Relaxed crystal structures

BiTi2O6 (P-62m), relaxed in r2SCAN+rVV10:
{"group": "P-62m", "cell": {"a": 5.002, "c": 5.113}, "sites": [["Bi", "1a", 0, 0, 0], ["Ti", "2d", "1/3", "2/3", 0.5], ["O", "6i", 0.3799, 0, 0.2718]]}

BiTi2O6 (P-31m), relaxed in r2SCAN+rVV10:
{"group": "P-31m", "cell": {"a": 5.112, "c": 9.358}, "sites": [["Bi", "1a", 0, 0, 0], ["Bi", "1b", 0, 0, 0.5], ["Ti", "4h", "1/3", "2/3", 0.2447], ["O", "6k", 0.3432, 0, 0.1274], ["O", "6k", 0.6253, 0, 0.3527]]}

BiTi2O6 (P-1), relaxed in r2SCAN+rVV10:
{"group": "P-1", "cell": {"a": 5.237, "b": 7.356, "c": 6.879, "alpha": 89.57, "beta": 115.23, "gamma": 69.55}, "sites": [["Bi", "1a", 0, 0, 0], ["Bi", "1c", 0, 0.5, 0], ["Ti", "2i", 0.6485, 0.0854, 0.3878], ["Ti", "2i", 0.6597, 0.5884, 0.3994], ["O", "2i", 0.9697, 0.001, 0.3071], ["O", "2i", 0.9583, 0.5233, 0.3129], ["O", "2i", 0.3083, 0.1471, 0.1076], ["O", "2i", 0.3045, 0.7019, 0.1091], ["O", "2i", 0.6007, 0.8496, 0.4401], ["O", "2i", 0.5513, 0.3638, 0.3858]]}

BiTi2O6 (P21212), relaxed in r2SCAN+rVV10:
{"group": "P2_12_12", "cell": {"a": 5.12, "b": 14.275, "c": 5.644}, "sites": [["Bi", "2a", 0, 0, 0.9628], ["Bi", "2b", 0, 0.5, 0.4575], ["Ti", "4c", 0.5476, 0.1763, 0.0924], ["Ti", "4c", 0.9661, 0.8301, 0.4346], ["O", "4c", 0.6703, 0.0814, 0.8845], ["O", "4c", 0.8556, 0.9133, 0.667], ["O", "4c", 0.2257, 0.0902, 0.179], ["O", "4c", 0.2595, 0.8946, 0.3426], ["O", "4c", 0.3669, 0.2533, 0.8829], ["O", "4c", 0.13, 0.7375, 0.6234]]}

BiTi2O6 (C2/m), relaxed in r2SCAN+rVV10:
{"group": "C2/m", "cell": {"a": 10.566, "b": 8.892, "c": 5.116, "beta": 118.79}, "sites": [["Bi", "2a", 0, 0, 0], ["Bi", "2d", 0, 0.5, 0.5], ["Ti", "8j", 0.2455, 0.3318, 0.2363], ["O", "4i", 0.1343, 0, 0.7954], ["O", "8j", 0.1368, 0.1732, 0.3106], ["O", "4i", 0.3591, 0, 0.7366], ["O", "8j", 0.3665, 0.1887, 0.1788]]}

BiTi2O6 (C2/c), relaxed in r2SCAN+rVV10:
{"group": "C2/c", "cell": {"a": 31.655, "b": 4.782, "c": 5.548, "beta": 90.97}, "sites": [["Bi", "4e", 0, 0.2652, 0.25], ["Bi", "4d", 0.25, 0.25, 0.5], ["Ti", "8f", 0.0871, 0.2325, 0.842], ["Ti", "8f", 0.1625, 0.2543, 0.1769], ["O", "8f", 0.0362, 0.4111, 0.9169], ["O", "8f", 0.0694, 0.0427, 0.5829], ["O", "8f", 0.1139, 0.4476, 0.1783], ["O", "8f", 0.146, 0.0586, 0.8922], ["O", "8f", 0.1908, 0.4443, 0.4657], ["O", "8f", 0.2239, 0.0835, 0.1839]]}

BiTi2O6 (P-1), relaxed in r2SCAN+rVV10:
{"group": "P-1", "cell": {"a": 15.975, "b": 4.773, "c": 5.482, "alpha": 90.03, "beta": 92.11, "gamma": 81.69}, "sites": [["Bi", "2i", -0.0023, 0.2576, 0.2583], ["Bi", "2i", 0.1843, 0.1491, 0.8507], ["Ti", "2i", 0.18, 0.6641, 0.3494], ["Ti", "2i", 0.3494, 0.0964, 0.185], ["Ti", "2i", 0.3436, 0.5972, 0.6668], ["Ti", "1f", 0.5, 0, 0.5], ["Ti", "1e", 0.5, 0.5, 0], ["O", "2i", 0.0641, 0.3575, 0.9109], ["O", "2i", 0.0776, 0.5342, 0.4229], ["O", "2i", 0.1352, 0.9764, 0.5478], ["O", "2i", 0.138, 0.8422, 0.0627], ["O", "2i", 0.2347, 0.3134, 0.1781], ["O", "2i", 0.2353, 0.46, 0.6654], ["O", "2i", 0.3051, 0.904, 0.8913], ["O", "2i", 0.2977, 0.7903, 0.392], ["O", "2i", 0.3912, 0.2408, 0.4821], ["O", "2i", 0.3915, 0.3658, 0.9842], ["O", "2i", 0.454, 0.8361, 0.206], ["O", "2i", 0.4557, 0.708, 0.7037]]}

BiTi2O6 (P-1), relaxed in r2SCAN+rVV10:
{"group": "P-1", "cell": {"a": 7.518, "b": 3.827, "c": 7.797, "alpha": 75.98, "beta": 90.91, "gamma": 75.31}, "sites": [["Bi", "2i", 0.643, 0.6973, 0.8583], ["Ti", "2i", 0.1143, 0.0558, 0.7777], ["Ti", "2i", 0.2931, 0.5944, 0.5332], ["O", "2i", 0.0032, 0.808, 0.0008], ["O", "2i", 0.365, 0.8315, 0.9493], ["O", "2i", 0.2737, 0.0813, 0.5697], ["O", "2i", 0.1661, 0.5445, 0.7443], ["O", "2i", 0.5397, 0.4209, 0.6657], ["O", "2i", 0.1067, 0.7763, 0.3442]]}

BiTi2O6 (C2/c), relaxed in r2SCAN+rVV10:
{"group": "C2/c", "cell": {"a": 14.548, "b": 3.833, "c": 15.128, "beta": 94.36}, "sites": [["Bi", "8f", 0.3218, 0.1784, 0.1799], ["Ti", "8f", 0.0567, 0.2454, 0.1385], ["Ti", "8f", 0.1463, 0.7604, 0.0161], ["O", "4e", 0, 0.0595, 0.25], ["O", "4e", 0, 0.4392, 0.25], ["O", "8f", 0.1822, 0.2472, 0.2239], ["O", "8f", 0.1357, 0.2516, 0.0339], ["O", "8f", 0.0824, 0.7495, 0.1216], ["O", "8f", 0.2688, 0.7715, 0.0827], ["O", "8f", 0.0542, 0.7469, 0.921]]}

BiTi2O6 (P-1), relaxed in r2SCAN+rVV10:
{"group": "P-1", "cell": {"a": 5.236, "b": 7.358, "c": 7.797, "alpha": 118.36, "beta": 122.83, "gamma": 69.48}, "sites": [["Bi", "1a", 0, 0, 0], ["Bi", "1c", 0, 0.5, 0], ["Ti", "2i", 0.6619, 0.2811, 0.394], ["Ti", "2i", 0.6425, 0.7853, 0.391], ["O", "2i", 0.9713, 0.1657, 0.3013], ["O", "2i", 0.9584, 0.6561, 0.3199], ["O", "2i", 0.3072, 0.2023, 0.11], ["O", "2i", 0.3064, 0.7517, 0.1059], ["O", "2i", 0.6078, 0.0677, 0.4356], ["O", "2i", 0.5415, 0.5559, 0.3887]]}

BiTi2O6 (C2/c), relaxed in r2SCAN+rVV10:
{"group": "C2/c", "cell": {"a": 13.725, "b": 7.368, "c": 9.807, "beta": 116.95}, "sites": [["Bi", "4e", 0, 0.1253, 0.25], ["Bi", "4e", 0, 0.6464, 0.25], ["Ti", "8f", 0.1993, 0.1239, 0.0849], ["Ti", "8f", 0.1925, 0.6274, 0.0676], ["O", "8f", 0.1508, 0.1158, 0.2355], ["O", "8f", 0.1601, 0.6395, 0.2304], ["O", "8f", 0.0511, 0.3435, 0.4058], ["O", "8f", 0.0566, 0.8994, 0.4021], ["O", "8f", 0.2199, 0.1216, 0.5523], ["O", "8f", 0.193, 0.6282, 0.5249]]}

BiTi2O6 (P-1), relaxed in r2SCAN+rVV10:
{"group": "P-1", "cell": {"a": 5.231, "b": 7.378, "c": 12.411, "alpha": 81.56, "beta": 81.26, "gamma": 69.46}, "sites": [["Bi", "2i", 0.2455, 0.3767, 0.2481], ["Bi", "2i", 0.2521, 0.897, 0.252], ["Ti", "2i", 0.1891, 0.3132, 0.5562], ["Ti", "2i", 0.2225, 0.8078, 0.5511], ["Ti", "2i", 0.2889, 0.9358, 0.9526], ["Ti", "2i", 0.2997, 0.4426, 0.9409], ["O", "2i", 0.0007, 0.8027, 0.694], ["O", "2i", 0.0143, 0.3556, 0.699], ["O", "2i", 0.0516, 0.9872, 0.0942], ["O", "2i", 0.067, 0.4511, 0.0958], ["O", "2i", 0.0899, 0.0843, 0.5584], ["O", "2i", 0.1469, 0.5844, 0.5296], ["O", "2i", 0.3671, 0.6664, 0.9727], ["O", "2i", 0.391, 0.1652, 0.9416], ["O", "2i", 0.4256, 0.2844, 0.3995], ["O", "2i", 0.4565, 0.8118, 0.4118], ["O", "2i", 0.4898, 0.461, 0.8023], ["O", "2i", 0.4949, 0.1035, 0.1929]]}
